Relaxed structures from a DFT study of the aqueous equilibrium [Zn(C4H4O6)(H2O)5] ⇌ [Zn(C4H4O6)(OH)(H2O)4]⁻ + H⁺; ligand, in any protonation state: L-tartrate

They can include metastable forms and fragments. Learned potentials proposed many of the starting structures.

A dissolved species (4 C, 12 H, 10 O and 1 Zn atoms, singlet), relaxed in B3LYP-D4 in a continuum of water:
27
pbc="F F F"
Zn -0.725 -0.434 1.166
O -1.122 0.256 -0.794
C -0.43 -0.241 -1.741
O -0.468 -1.435 -2.115
C 0.583 0.694 -2.408
O 0.896 0.28 -3.722
C 1.893 0.803 -1.552
O 2.678 1.885 -2.006
C 1.563 0.923 -0.062
O 1.281 -0.16 0.546
O 1.523 2.067 0.444
H 0.148 1.703 -2.465
H 2.465 -0.123 -1.714
O -0.124 -1.314 3.012
O -2.801 -0.426 1.655
O -0.879 -2.419 0.389
O -0.61 1.511 2.04
H 0.87 -0.693 -3.729
H 2.391 2.673 -1.512
H -0.048 -0.677 3.742
H -0.716 -2.011 3.34
H -2.99 -0.325 2.602
H -3.256 -1.243 1.39
H -0.151 -3.004 0.653
H -0.787 -2.297 -0.59
H -1.363 2.085 1.826
H 0.178 1.923 1.603

A dissolved species (4 C, 10 H, 9 O and 1 Zn atoms, singlet), relaxed in B3LYP-D4 in a continuum of water:
24
pbc="F F F"
Zn -0.513 -0.376 -0.981
O 1.023 1.891 3.145
C 0.999 1.644 1.921
O 0.821 2.478 0.986
C 1.183 0.16 1.512
O 1.451 0.023 0.113
C -0.098 -0.651 1.792
O -1.208 -0.075 1.093
C 0.062 -2.07 1.204
O -0.264 -2.187 -0.029
O 0.517 -2.973 1.919
H 2.009 -0.268 2.1
H -0.29 -0.699 2.871
O -0.616 1.703 -1.171
O -2.408 -0.682 -1.803
O 0.538 -0.848 -2.725
H 1.88 0.834 -0.207
H -1.426 0.808 1.434
H -0.227 2.055 -1.987
H -0.074 2.08 -0.42
H -2.629 -0.126 -2.568
H -2.592 -1.594 -2.082
H 1.505 -0.849 -2.625
H 0.358 -0.279 -3.492

A dissolved species (4 C, 8 H, 8 O and 1 Zn atoms, singlet), relaxed in B3LYP-D4 in a continuum of water:
21
pbc="F F F"
Zn 0.246 0.17 -1.291
O 1.768 0.008 0.019
C 1.426 -0.446 1.172
O 2.138 -0.414 2.184
C 0.006 -1.045 1.272
O -0.437 -1.495 -0.013
C -1.05 -0.037 1.776
O -0.881 0.166 3.159
C -1.106 1.32 1.036
O -0.989 1.333 -0.24
O -1.323 2.324 1.73
H 0.025 -1.885 1.979
H -2.028 -0.515 1.57
O -0.396 -0.881 -2.912
O 1.007 1.63 -2.559
H -0.003 -2.336 -0.232
H -1.07 1.112 3.312
H 0.111 -0.783 -3.736
H -0.531 -1.835 -2.786
H 1.527 1.31 -3.316
H 1.562 2.299 -2.124

A dissolved species (4 C, 12 H, 10 O and 1 Zn atoms, singlet), relaxed in B3LYP-D4 in a continuum of water:
27
pbc="F F F"
Zn -0.866 -0.488 -0.585
O 1.991 3.403 0.445
C 1.39 2.558 -0.252
O 0.575 2.816 -1.185
C 1.709 1.08 0.084
O 1.182 0.195 -0.914
C 1.154 0.683 1.464
O -0.251 0.48 1.287
C 1.893 -0.544 2.055
O 1.255 -1.63 2.184
O 3.083 -0.349 2.381
H 2.803 0.992 0.108
H 1.322 1.517 2.162
O -1.489 1.284 -1.463
O -0.233 -2.321 0.167
O -0.959 -1.402 -2.498
O -2.833 -0.79 0.144
H 1.798 -0.541 -1.06
H -0.632 0.078 2.084
H -0.7 1.916 -1.405
H -2.216 1.721 -0.992
H -0.954 -2.91 0.436
H 0.299 -2.118 1
H -1.637 -1.041 -3.093
H -1.099 -2.362 -2.491
H -3.043 -1.703 0.401
H -3.542 -0.523 -0.465

A dissolved species (4 C, 12 H, 10 O and 1 Zn atoms, singlet), relaxed in B3LYP-D4 in a continuum of water:
27
pbc="F F F"
Zn 0.976 -0.008 -1.493
O -0.126 0.989 -0.084
C 0.143 1.097 1.165
O 1.291 1.122 1.648
C -1.1 1.129 2.07
O -0.791 1.263 3.436
C -1.955 -0.151 1.805
O -2.517 -0.154 0.513
C -1.106 -1.402 2.131
O -0.843 -2.234 1.22
O -0.703 -1.482 3.323
H -1.708 1.996 1.766
H -2.786 -0.127 2.526
O 2.693 0.195 -0.38
O 0.158 1.259 -2.912
O 2.158 -0.855 -3.043
O 0.02 -1.782 -1.203
H -0.396 -1.901 -0.291
H -0.71 1.632 -2.685
H 3.383 0.762 -0.76
H 1.661 -1.118 -3.835
H -1.808 0.119 -0.104
H -0.575 0.362 3.761
H 2.874 -0.284 -3.369
H 0.076 0.911 -3.815
H -0.675 -1.978 -1.851
H 2.37 0.639 0.458

A dissolved species (4 C, 14 H, 11 O and 1 Zn atoms, singlet), relaxed in B3LYP-D4 in a continuum of water:
30
pbc="F F F"
Zn 0.463 -1.507 0.072
O -1.031 -0.064 0.093
C -1.322 0.67 -0.901
O -1.243 0.333 -2.106
C -1.818 2.088 -0.586
O -1.801 2.885 -1.754
C -1.033 2.779 0.56
O -1.705 2.615 1.795
C 0.417 2.275 0.678
O 0.793 1.893 1.821
O 1.112 2.258 -0.371
H -2.855 1.978 -0.218
H -0.991 3.851 0.298
O -0.242 -2.131 -1.849
O -0.838 -2.94 1.009
O 1.941 -0.248 -0.837
O 1.056 -0.793 1.977
O 1.972 -3.039 0.047
H -1.677 2.268 -2.5
H -1.027 2.258 2.405
H 0.46 -2.351 -2.481
H -0.645 -1.275 -2.164
H -0.892 -3.79 0.543
H -0.592 -3.164 1.922
H 1.978 -0.361 -1.8
H 1.725 0.713 -0.69
H 1.967 -1.035 2.205
H 1.032 0.2 1.98
H 1.918 -3.676 0.778
H 2.878 -2.692 0.073

A dissolved species (4 C, 12 H, 10 O and 1 Zn atoms, singlet), relaxed in B3LYP-D4 in a continuum of water:
27
pbc="F F F"
Zn 1.434 0.174 -0.096
O 0.397 1.752 0.685
C -0.815 1.583 1.047
O -1.567 2.485 1.455
C -1.393 0.153 0.979
O -0.379 -0.793 0.615
C -2.56 0.065 -0.007
O -2.145 0.392 -1.33
C -3.209 -1.343 -0.01
O -3.585 -1.814 1.088
O -3.316 -1.882 -1.145
H -1.777 -0.086 1.98
H -3.331 0.78 0.328
O 2.216 -1.72 -0.643
O 0.483 0.287 -1.993
O 2.497 -0.126 1.751
O 3.096 1.27 -0.826
H -0.229 -1.416 1.342
H -2.503 -0.352 -1.866
H 3.168 -1.831 -0.483
H 2.089 -1.925 -1.584
H -0.492 0.37 -1.819
H 0.727 1.07 -2.511
H 2.585 -1.056 2.018
H 2.059 0.314 2.498
H 3.687 1.593 -0.126
H 2.865 2.056 -1.348

A dissolved species (4 C, 10 H, 9 O and 1 Zn atoms, singlet), relaxed in B3LYP-D4 in a continuum of water:
24
pbc="F F F"
Zn 0.519 1.012 0.018
O 1.074 -0.334 1.49
C 0.715 -1.545 1.294
O 0.809 -2.464 2.123
C 0.076 -1.853 -0.073
O 0.609 -0.916 -1.012
C -1.471 -1.757 -0.038
O -2.005 -2.911 0.568
C -2.032 -0.484 0.637
O -1.496 0.637 0.358
O -3.014 -0.64 1.388
H 0.341 -2.877 -0.372
H -1.793 -1.699 -1.096
O -0.042 2.175 -1.666
O 2.565 1.38 -0.529
O 0.544 2.688 1.307
H 2.92 0.709 -1.135
H 1.246 2.655 1.978
H -0.937 1.969 -1.982
H -2.719 -2.588 1.153
H 2.735 2.232 -0.962
H 0.536 2.073 -2.44
H 0.652 3.546 0.865
H 0.168 -1.009 -1.873

A dissolved species (4 C, 14 H, 11 O and 1 Zn atoms, singlet), relaxed in B3LYP-D4 in a continuum of water:
30
pbc="F F F"
Zn -1.321 0.1 -0.83
O 0.657 0.628 -0.515
C 1.642 -0.157 -0.665
O 1.713 -1.089 -1.5
C 2.845 0.072 0.26
O 3.72 -1.039 0.212
C 2.445 0.393 1.724
O 2.422 1.791 1.941
C 1.09 -0.224 2.119
O 0.242 0.557 2.634
O 0.918 -1.447 1.88
H 3.36 0.975 -0.118
H 3.219 -0.071 2.361
O -3.38 -0.407 -1.19
O -1.665 1.883 -1.99
O -0.714 -0.914 -2.611
O -1.194 -1.734 0.269
O -1.78 1.191 0.94
H 3.435 -1.575 -0.552
H 1.543 1.971 2.331
H -3.809 -0.917 -0.483
H -3.957 0.361 -1.336
H -2.271 2.519 -1.576
H -2.033 1.718 -2.874
H 0.23 -1.123 -2.366
H -1.155 -1.768 -2.738
H -0.459 -1.697 0.941
H -2 -1.922 0.774
H -1.104 0.969 1.632
H -2.638 0.954 1.324

A dissolved species with 12 outer waters (4 C, 38 H, 23 O and 1 Zn atoms, singlet), relaxed in B3LYP-D4 in a continuum of water:
66
pbc="F F F"
Zn 0.008 -1.097 0.007
O -1.553 0.373 -0.104
C -1.816 1.091 -1.111
O -1.67 0.745 -2.309
C -2.381 2.492 -0.842
O -2.182 3.322 -1.975
C -1.844 3.185 0.434
O -2.72 2.948 1.519
C -0.411 2.775 0.813
O -0.231 2.371 1.996
O 0.488 2.861 -0.062
H -3.465 2.351 -0.669
H -1.817 4.265 0.203
O -0.433 -1.715 -1.994
O -1.519 -2.365 0.737
O 1.409 0.416 -0.77
O 0.348 -0.363 1.953
O 1.577 -2.483 0.039
H -2.032 2.726 -2.733
H -2.151 2.625 2.245
H 0.374 -1.701 -2.574
H -0.993 -0.966 -2.308
H -1.338 -3.287 1.033
H -2.047 -1.902 1.424
H 1.313 0.556 -1.742
H 1.182 1.302 -0.394
H 1.29 -0.417 2.245
H 0.117 0.59 2.015
H 1.6 -3.131 0.798
H 2.443 -2.021 0.057
O 1.774 -1.488 -3.559
H 1.69 -1.883 -4.44
H 1.63 -0.526 -3.691
O 2.97 -0.328 2.781
H 2.865 0.649 2.897
H 3.388 -0.449 1.899
O -4.259 5.134 -2.325
H -3.524 4.484 -2.251
H -4.565 5.055 -3.241
O 0.886 1.127 -3.416
H -0.059 0.999 -3.195
H 1.039 2.087 -3.235
O 1.875 -2.49 4.172
H 2.279 -1.707 3.733
H 1.03 -2.165 4.52
O 2.389 2.352 2.91
H 2.368 2.757 3.79
H 1.455 2.389 2.585
O 1.606 -4.243 2.044
H 1.584 -3.676 2.85
H 0.697 -4.582 1.896
O -0.862 -4.99 1.018
H -0.811 -4.956 0.028
H -1.532 -5.656 1.233
O -2.948 -0.448 2.139
H -2.524 0.077 1.424
H -2.536 -0.13 2.956
O 1.055 3.741 -2.571
H 0.726 3.506 -1.669
H 0.331 4.242 -2.976
O -0.671 -4.526 -1.673
H -1.392 -4.879 -2.217
H -0.708 -3.553 -1.801
O 3.693 -0.703 0.142
H 3.011 -0.138 -0.299
H 4.503 -0.629 -0.385

A dissolved species with 12 outer waters (4 C, 34 H, 21 O and 1 Zn atoms, singlet), relaxed in B3LYP-D4 in a continuum of water:
60
pbc="F F F"
Zn 0.593 0.299 -0.608
O 1.164 -1.255 0.649
C 0.594 -2.382 0.477
O 0.715 -3.357 1.242
C -0.364 -2.466 -0.72
O 0.059 -1.504 -1.674
C -1.829 -2.192 -0.259
O -2.355 -3.312 0.418
C -1.932 -0.936 0.618
O -1.489 0.153 0.116
O -2.425 -1.059 1.754
H -0.337 -3.479 -1.147
H -2.417 -2.007 -1.173
O 0.098 1.59 -2.175
O 2.638 0.523 -1.27
O 0.881 1.769 0.862
H 3.209 0.218 -0.518
H 0.917 1.34 1.764
H -0.879 1.549 -2.344
H -2.554 -3.021 1.329
H 2.773 1.498 -1.344
H 0.549 1.234 -2.982
H 1.722 2.237 0.746
H -0.6 -1.398 -2.42
O -3.32 3.604 -1.102
H -2.877 4.369 -1.5
H -2.786 3.387 -0.298
O -2.576 1.2 -2.228
H -2.94 2.079 -1.964
H -2.382 0.755 -1.375
O 3.783 -0.482 1.002
H 3.76 0.209 1.704
H 2.908 -0.921 1.072
O 2.333 3.252 -1.475
H 2.737 3.76 -2.195
H 1.441 3.016 -1.798
O -1.412 -5.929 0.086
H -2.183 -6.422 -0.233
H -1.736 -5.009 0.199
O -1.873 1.058 3.485
H -2.123 0.288 2.921
H -1.944 1.808 2.862
O 0.845 0.655 3.304
H 0.966 -0.322 3.381
H -0.114 0.818 3.485
O -1.891 2.671 1.073
H -1.846 1.733 0.758
H -0.951 2.923 1.061
O -1.673 -1.052 -3.646
H -2.091 -0.216 -3.349
H -1.196 -0.821 -4.458
O 1.186 -2.078 3.694
H 1.106 -2.586 2.852
H 2.088 -2.253 4.004
O 3.545 1.398 3.072
H 3.629 2.32 2.785
H 2.589 1.281 3.263
O 1.723 0.352 -3.977
H 2.312 0.225 -3.208
H 2.235 0.891 -4.599

A dissolved species (4 C, 9 H, 9 O and 1 Zn atoms, charge -1, singlet), relaxed in B3LYP-D4 in a continuum of water:
23
pbc="F F F"
Zn 0.936 0.791 -1.438
O -2.981 -0.121 -0.785
C -1.798 0.245 -0.694
O -1.026 0.453 -1.692
C -1.223 0.473 0.72
O 0.095 1.024 0.659
C -1.207 -0.821 1.537
O -0.366 -1.807 0.942
C -0.745 -0.576 2.997
O -1.347 0.299 3.66
O 0.199 -1.315 3.391
H -1.899 1.175 1.228
H -2.243 -1.197 1.581
O 2.187 2.227 -1.378
O 1.503 -1.141 -0.888
O 1.211 0.444 -3.559
H 2.139 0.422 -3.842
H 2.376 -1.182 -0.466
H 2.258 2.573 -0.478
H 0.189 -2.109 1.698
H 0.826 -0.386 -3.882
H 0.851 -1.438 -0.197
H 0.064 1.966 0.884

A dissolved species (4 C, 11 H, 10 O and 1 Zn atoms, charge -1, singlet), relaxed in B3LYP-D4 in a continuum of water:
26
pbc="F F F"
Zn -0.797 2.126 0.067
O -1.07 0.166 0.514
C -0.155 -0.534 1.052
O 0.712 -0.117 1.852
C -0.076 -2.001 0.614
O 0.952 -2.674 1.315
C 0.152 -2.032 -0.907
O 1.219 -1.159 -1.261
C 0.452 -3.46 -1.418
O -0.399 -4.35 -1.181
O 1.535 -3.595 -2.05
H -1.046 -2.482 0.823
H -0.778 -1.694 -1.394
O 0.592 1.492 -1.538
O -2.088 2.581 1.821
O -1.756 3.408 -0.971
O 0.868 2.49 1.294
H -1.391 3.456 -1.866
H 0.223 1.647 -2.421
H -2.117 3.524 2.052
H 0.983 1.573 1.666
H 1.433 -1.988 1.815
H 1.836 -1.716 -1.783
H -1.796 2.133 2.631
H 1.676 2.672 0.788
H 0.835 0.533 -1.515

A dissolved species (4 C, 7 H, 8 O and 1 Zn atoms, charge -1, singlet), relaxed in B3LYP-D4 in a continuum of water:
20
pbc="F F F"
Zn 0.592 1.503 -0.107
O 1.709 -0.204 -0.141
C 1.102 -1.281 -0.478
O 1.563 -2.426 -0.347
C -0.318 -1.113 -1.06
O -0.475 0.177 -1.649
C -1.423 -1.251 0.01
O -1.58 -2.608 0.358
C -1.233 -0.392 1.282
O -0.851 0.819 1.151
O -1.521 -0.93 2.365
H -0.487 -1.899 -1.81
H -2.344 -0.865 -0.468
O 0.637 3.123 -1.106
O 1.679 2.323 1.575
H 0.215 2.997 -1.967
H 2.5 2.778 1.329
H -1.708 -2.615 1.327
H 0 0.208 -2.495
H 1.944 1.655 2.229

A dissolved species (4 C, 11 H, 10 O and 1 Zn atoms, charge -1, singlet), relaxed in B3LYP-D4 in a continuum of water:
26
pbc="F F F"
Zn -0.656 0.825 0.091
O 2.806 1.173 -0.613
C 2.731 -0.041 -0.982
O 3.725 -0.8 -1.104
C 1.34 -0.652 -1.332
O 0.32 0.264 -1.523
C 0.968 -1.705 -0.251
O 0.46 -0.999 0.89
C -0.057 -2.738 -0.766
O -1.177 -2.791 -0.17
O 0.299 -3.469 -1.716
H 1.532 -1.236 -2.253
H 1.868 -2.271 0.038
O 0.826 2.272 0.619
O -2.404 -0.418 -0.193
O -1.399 1.055 2.124
O -1.866 2.434 -0.648
H -0.223 -1.567 1.29
H 1.054 2.26 1.561
H 1.625 1.879 0.131
H -3.019 -0.341 0.553
H -2.05 -1.349 -0.154
H -0.839 0.594 2.77
H -1.409 1.981 2.418
H -2.82 2.334 -0.495
H -1.636 3.305 -0.285

A dissolved species with 12 outer waters (4 C, 31 H, 20 O and 1 Zn atoms, charge -1, singlet), relaxed in B3LYP-D4 in a continuum of water:
56
pbc="F F F"
Zn 0.584 0.134 0.417
O 1.47 -1.716 0.692
C 0.873 -2.71 0.149
O 1.165 -3.899 0.353
C -0.276 -2.346 -0.816
O -0.061 -1.047 -1.342
C -1.674 -2.326 -0.154
O -2.157 -3.638 0.031
C -1.8 -1.523 1.158
O -1.182 -0.41 1.263
O -2.563 -1.986 2.024
H -0.306 -3.093 -1.622
H -2.318 -1.783 -0.873
O 0.633 1.814 -0.578
O 1.75 0.881 2.002
H 0.5 1.652 -1.524
H 2.333 1.568 1.613
H -2.636 -3.635 0.882
H 0.74 -1.01 -1.967
H 1.239 1.327 2.734
O 3.05 2.491 0.111
H 3.268 3.431 0.031
H 2.115 2.374 -0.249
O -3.693 -0.162 3.851
H -3.271 -0.812 3.246
H -3.339 0.693 3.546
O 3.986 0.288 -1.337
H 4.118 -0.37 -0.615
H 3.741 1.118 -0.871
O 0.482 1.391 -4.113
H -0.389 1.158 -3.699
H 0.67 2.296 -3.821
O -1.797 0.452 -2.931
H -2.321 1.067 -2.365
H -1.315 -0.129 -2.305
O -3.285 2.141 -1.319
H -2.637 2.642 -0.764
H -3.759 2.815 -1.829
O -0.495 -5.83 -0.758
H 0.217 -5.242 -0.417
H -1.278 -5.273 -0.594
O 1.946 -0.648 -2.925
H 2.676 -0.284 -2.361
H 1.545 0.129 -3.381
O 4.194 -1.603 0.694
H 4.508 -1.223 1.529
H 3.219 -1.707 0.811
O 0.292 1.995 3.961
H -0.591 2.029 3.504
H 0.526 2.919 4.135
O -1.367 3.277 0.25
H -0.558 2.762 -0.079
H -1.144 4.217 0.176
O -2.004 1.86 2.531
H -1.766 0.992 2.127
H -1.858 2.495 1.791

A dissolved species with 12 outer waters (4 C, 35 H, 22 O and 1 Zn atoms, charge -1, singlet), relaxed in B3LYP-D4 in a continuum of water:
62
pbc="F F F"
Zn -0.864 2.964 0.987
O -1.474 1.037 1.001
C -0.717 0.045 1.22
O 0.255 0.013 2.007
C -0.999 -1.219 0.396
O -0.086 -2.242 0.745
C -0.916 -0.858 -1.095
O 0.295 -0.163 -1.358
C -1.039 -2.092 -2.004
O -2.051 -2.823 -1.861
O -0.112 -2.263 -2.842
H -2.028 -1.547 0.612
H -1.777 -0.207 -1.325
O 0.159 2.534 -0.938
O -1.771 3.152 3.031
O -2.151 4.201 0.172
O 0.872 3.588 1.837
H -1.896 5.114 0.374
H -0.414 2.942 -1.633
H -2.714 3.37 2.828
H 1.042 3.035 2.654
H 0.541 -1.853 1.384
H 0.697 -0.592 -2.138
H -1.43 3.919 3.517
H 1.643 3.408 1.235
H 0.203 1.569 -1.151
O 2.299 -3.355 -1.806
H 1.803 -3.963 -1.206
H 1.579 -2.844 -2.228
O -4.168 3.701 1.823
H -4.636 4.518 2.049
H -3.505 3.959 1.114
O -4.372 -2.063 -0.607
H -3.525 -2.32 -1.045
H -5.064 -2.439 -1.171
O 3.923 -1.733 -0.352
H 3.307 -2.322 -0.865
H 4.422 -2.333 0.223
O 2.905 0.349 1.063
H 3.235 -0.431 0.55
H 1.981 0.145 1.313
O -1.321 -5.488 -2.035
H -1.715 -4.586 -1.972
H -0.792 -5.418 -2.859
O -1.782 3.771 -2.4
H -1.551 4.598 -2.848
H -2.009 4.031 -1.453
O 1.198 1.868 3.841
H 0.786 1.182 3.268
H 2.157 1.64 3.835
O 3.869 1.119 3.5
H 3.641 0.812 2.588
H 4.449 1.885 3.37
O 0.105 -4.586 -4.294
H 0.018 -3.725 -3.815
H 1.053 -4.788 -4.264
O 0.626 -4.809 -0.143
H -0.06 -5.123 -0.779
H 0.276 -3.959 0.197
O 2.752 2.888 0.009
H 2.88 1.959 0.32
H 1.97 2.829 -0.58

A dissolved species with 12 outer waters (4 C, 37 H, 23 O and 1 Zn atoms, charge -1, singlet), relaxed in B3LYP-D4 in a continuum of water:
65
pbc="F F F"
Zn 0.333 0.145 1.14
O 0.595 -1.494 -0.217
C 1.71 -1.89 -0.686
O 2.828 -1.68 -0.167
C 1.659 -2.651 -2.015
O 2.634 -3.679 -1.99
C 1.951 -1.709 -3.219
O 2.148 -2.511 -4.371
C 0.811 -0.704 -3.462
O -0.021 -1.024 -4.351
O 0.784 0.348 -2.77
H 0.653 -3.081 -2.146
H 2.885 -1.163 -3.019
O -0.59 -1.361 2.492
O 1.466 1.258 -0.315
O -0.035 1.668 2.428
O -1.572 0.612 0.212
O 2.26 -0.378 2.056
H 2.715 -4.01 -2.901
H 1.289 -2.529 -4.835
H -0.838 -0.843 3.3
H 0.124 -1.97 2.801
H 1.328 2.236 -0.335
H 1.287 0.926 -1.227
H -0.812 2.141 2.096
H -1.998 0.117 -0.541
H -1.59 1.561 -0.071
H 2.842 0.397 2.266
H 2.651 -0.83 1.258
O -2.961 -0.682 -1.677
H -2.562 -1.572 -1.529
H -2.8 -0.449 -2.619
O -0.969 0.413 4.517
H -0.622 1 3.767
H -1.877 0.708 4.681
O -2.967 -2.513 1.729
H -3.451 -1.66 1.727
H -2.083 -2.232 2.065
O -1.727 -2.94 -0.741
H -2.226 -2.86 0.104
H -0.886 -2.458 -0.569
O -1.035 2.322 -3.22
H -0.347 1.625 -3.065
H -1.751 1.811 -3.647
O 3.8 1.8 2.577
H 4.188 1.794 3.465
H 3.109 2.513 2.598
O 1.722 3.532 2.45
H 1.547 4.136 3.187
H 1.006 2.796 2.501
O 1.654 -2.713 3.326
H 2.059 -1.86 3.041
H 1.734 -2.726 4.291
O 1.045 3.973 -0.198
H 0.073 3.856 -0.281
H 1.237 3.984 0.767
O -2.446 0.125 -4.274
H -1.55 -0.293 -4.393
H -2.99 -0.183 -5.014
O -1.559 3.167 -0.731
H -2.382 3.677 -0.69
H -1.439 2.909 -1.689
O -3.709 0.24 1.926
H -3.417 0.414 2.833
H -2.918 0.438 1.369
